Relaxed crystal structures

Pm4N2Se3 (C2/m), relaxed in r2SCAN+rVV10:
{"group": "C2/m", "cell": {"a": 13.619, "b": 4.039, "c": 10.612, "beta": 130.56}, "sites": [["Pm", "4i", 0.2494, 0, 0.3628], ["Pm", "4i", 0.4406, 0, 0.1467], ["N", "4i", 0.3495, 0, 0.6397], ["Se", "2a", 0, 0, 0], ["Se", "4i", 0.1601, 0, 0.767]]}

ScHf3N5 (Cm), relaxed in r2SCAN+rVV10:
{"group": "Im", "cell": {"a": 7.202, "b": 4.309, "c": 7.365, "beta": 89.64}, "sites": [["Sc", "2a", 0.402, 0, 0.204], ["Hf", "2a", 0.7817, 0, 0.3956], ["Hf", "2a", 0.6041, 0, 0.7763], ["Hf", "2a", 0.2193, 0, 0.5894], ["N", "2a", 0.5047, 0, 0.5003], ["N", "2a", 0.3224, 0, 0.8678], ["N", "2a", 0.119, 0, 0.3199], ["N", "2a", 0.6806, 0, 0.1124], ["N", "2a", 0.8811, 0, 0.6648]]}

ScTi3N5 (Cm), relaxed in r2SCAN+rVV10:
{"group": "Im", "cell": {"a": 7.257, "b": 4.001, "c": 6.973, "beta": 90.24}, "sites": [["Sc", "2a", 0.402, 0, 0.204], ["Ti", "2a", 0.7591, 0, 0.4148], ["Ti", "2a", 0.6119, 0, 0.8137], ["Ti", "2a", 0.2631, 0, 0.5979], ["N", "2a", 0.5092, 0, 0.5101], ["N", "2a", 0.331, 0, 0.8818], ["N", "2a", 0.134, 0, 0.3479], ["N", "2a", 0.6905, 0, 0.1218], ["N", "2a", 0.8446, 0, 0.6754]]}

MgTi2TaN5 (Cm), relaxed in r2SCAN+rVV10:
{"group": "Im", "cell": {"a": 7.082, "b": 4.043, "c": 7.002, "beta": 90.22}, "sites": [["Mg", "2a", 0.402, 0, 0.204], ["Ti", "2a", 0.7582, 0, 0.4155], ["Ta", "2a", 0.6082, 0, 0.808], ["Ti", "2a", 0.2486, 0, 0.5945], ["N", "2a", 0.5041, 0, 0.5128], ["N", "2a", 0.3166, 0, 0.8696], ["N", "2a", 0.1173, 0, 0.3389], ["N", "2a", 0.6848, 0, 0.1065], ["N", "2a", 0.8536, 0, 0.6684]]}

ScTi3N5 (Cm), relaxed in r2SCAN+rVV10:
{"group": "Cm", "cell": {"a": 10.201, "b": 3.005, "c": 7.454, "beta": 121.56}, "sites": [["Ti", "2a", 0.2, 0, 0.8], ["Sc", "2a", 0.3881, 0, 0.6042], ["Ti", "2a", 0.5662, 0, 0.3627], ["Ti", "2a", 0.757, 0, 0.1688], ["N", "2a", 0.1683, 0, 0.2843], ["N", "2a", 0.357, 0, 0.1046], ["N", "2a", 0.6081, 0, 0.8735], ["N", "2a", 0.7701, 0, 0.672], ["N", "2a", -0.0183, 0, 0.4771]]}

ScHf3N5 (Cm), relaxed in r2SCAN+rVV10:
{"group": "Cm", "cell": {"a": 10.668, "b": 3.189, "c": 7.985, "beta": 122.71}, "sites": [["Hf", "2a", 0.2, 0, 0.8], ["Sc", "2a", 0.3875, 0, 0.608], ["Hf", "2a", 0.5641, 0, 0.3721], ["Hf", "2a", 0.7478, 0, 0.1715], ["N", "2a", 0.1672, 0, 0.295], ["N", "2a", 0.3498, 0, 0.113], ["N", "2a", 0.6008, 0, 0.8636], ["N", "2a", 0.774, 0, 0.6734], ["N", "2a", 0.9771, 0, 0.4839]]}

MgScTa2N5 (Cm), relaxed in r2SCAN+rVV10:
{"group": "Cm", "cell": {"a": 10.63, "b": 3.095, "c": 7.639, "beta": 123.05}, "sites": [["Ta", "2a", 0.2, 0, 0.8], ["Mg", "2a", 0.3977, 0, 0.6291], ["Sc", "2a", 0.5775, 0, 0.3826], ["Ta", "2a", 0.7678, 0, 0.1956], ["N", "2a", 0.1933, 0, 0.3066], ["N", "2a", 0.3594, 0, 0.1186], ["N", "2a", 0.6126, 0, 0.8938], ["N", "2a", 0.7811, 0, 0.7085], ["N", "2a", 0.9941, 0, 0.5049]]}

LuHf3N5 (Cm), relaxed in r2SCAN+rVV10:
{"group": "Im", "cell": {"a": 7.404, "b": 4.327, "c": 7.452, "beta": 89.94}, "sites": [["Lu", "2a", 0.402, 0, 0.204], ["Hf", "2a", 0.7811, 0, 0.3986], ["Hf", "2a", 0.601, 0, 0.7814], ["Hf", "2a", 0.2335, 0, 0.5887], ["N", "2a", 0.5044, 0, 0.5048], ["N", "2a", 0.3233, 0, 0.8689], ["N", "2a", 0.1124, 0, 0.3305], ["N", "2a", 0.6872, 0, 0.1145], ["N", "2a", 0.8629, 0, 0.6658]]}

Y2HfTaN5 (Cm), relaxed in PBEsol:
{"group": "Cm", "cell": {"a": 11.467, "b": 3.23, "c": 7.834, "beta": 122.65}, "sites": [["Ta", "2a", 0.2, 0, 0.8], ["Y", "2a", 0.4011, 0, 0.6313], ["Y", "2a", 0.5778, 0, 0.3568], ["Hf", "2a", 0.7816, 0, 0.1932], ["N", "2a", 0.2031, 0, 0.299], ["N", "2a", 0.3544, 0, 0.0919], ["N", "2a", 0.6262, 0, 0.877], ["N", "2a", 0.7772, 0, 0.6959], ["N", "2a", 0.9929, 0, 0.4977]]}

YThHf2N5 (Cm), relaxed in PBEsol:
{"group": "Cm", "cell": {"a": 11.785, "b": 3.335, "c": 8.009, "beta": 122.81}, "sites": [["Hf", "2a", 0.2, 0, 0.8], ["Y", "2a", 0.4028, 0, 0.6313], ["Th", "2a", 0.5759, 0, 0.3525], ["Hf", "2a", 0.7755, 0, 0.1826], ["N", "2a", 0.203, 0, 0.2999], ["N", "2a", 0.3502, 0, 0.1049], ["N", "2a", 0.6249, 0, 0.8773], ["N", "2a", 0.7768, 0, 0.6818], ["N", "2a", 0.988, 0, 0.4867]]}

SrHf2TaN5 (Cm), relaxed in PBEsol:
{"group": "Cm", "cell": {"a": 11.528, "b": 3.172, "c": 7.87, "beta": 122.2}, "sites": [["Ta", "2a", 0.2, 0, 0.8], ["Sr", "2a", 0.3934, 0, 0.6246], ["Hf", "2a", 0.5645, 0, 0.3509], ["Hf", "2a", 0.7676, 0, 0.1817], ["N", "2a", 0.1741, 0, 0.2717], ["N", "2a", 0.354, 0, 0.0828], ["N", "2a", 0.6241, 0, 0.875], ["N", "2a", 0.7435, 0, 0.6624], ["N", "2a", 0.9855, 0, 0.4522]]}

CaHf2TaN5 (Cm), relaxed in PBEsol:
{"group": "Cm", "cell": {"a": 11.195, "b": 3.161, "c": 7.809, "beta": 122.9}, "sites": [["Ta", "2a", 0.2, 0, 0.8], ["Ca", "2a", 0.3953, 0, 0.6252], ["Hf", "2a", 0.572, 0, 0.3647], ["Hf", "2a", 0.7701, 0, 0.1886], ["N", "2a", 0.1775, 0, 0.2869], ["N", "2a", 0.3582, 0, 0.0992], ["N", "2a", 0.6218, 0, 0.8767], ["N", "2a", 0.7614, 0, 0.6809], ["N", "2a", 0.9937, 0, 0.4786]]}

LaHf3N5 (Cm), relaxed in PBEsol:
{"group": "Cm", "cell": {"a": 11.521, "b": 3.259, "c": 7.973, "beta": 122.5}, "sites": [["Hf", "2a", 0.2, 0, 0.8], ["La", "2a", 0.3964, 0, 0.6297], ["Hf", "2a", 0.5681, 0, 0.3576], ["Hf", "2a", 0.77, 0, 0.1828], ["N", "2a", 0.1733, 0, 0.2855], ["N", "2a", 0.3566, 0, 0.11], ["N", "2a", 0.6253, 0, 0.8814], ["N", "2a", 0.7541, 0, 0.6628], ["N", "2a", 0.9908, 0, 0.4743]]}

ScHf2TiN5 (Cm), relaxed in r2SCAN+rVV10:
{"group": "Cm", "cell": {"a": 10.39, "b": 4.158, "c": 7.276, "beta": 134.06}, "sites": [["Sc", "2a", 0, 0, 0], ["Hf", "2a", 0.2072, 0, 0.6033], ["Hf", "2a", 0.3597, 0, 0.1597], ["Ti", "2a", 0.8563, 0, 0.4732], ["N", "2a", 0.0955, 0, 0.7942], ["N", "2a", 0.2815, 0, 0.3728], ["N", "2a", 0.4534, 0, 0.9865], ["N", "2a", 0.7382, 0, 0.5962], ["N", "2a", 0.9241, 0, 0.26]]}

MgHf2TaN5 (Cm), relaxed in r2SCAN+rVV10:
{"group": "Im", "cell": {"a": 7.115, "b": 4.111, "c": 7.772, "beta": 88.85}, "sites": [["Mg", "2a", 0.402, 0, 0.204], ["Hf", "2a", 0.7896, 0, 0.3542], ["Ta", "2a", 0.5976, 0, 0.7036], ["Hf", "2a", 0.1936, 0, 0.5573], ["N", "2a", 0.5058, 0, 0.4751], ["N", "2a", 0.3309, 0, 0.8061], ["N", "2a", 0.1118, 0, 0.2864], ["N", "2a", 0.6697, 0, 0.1044], ["N", "2a", 0.8718, 0, 0.6252]]}
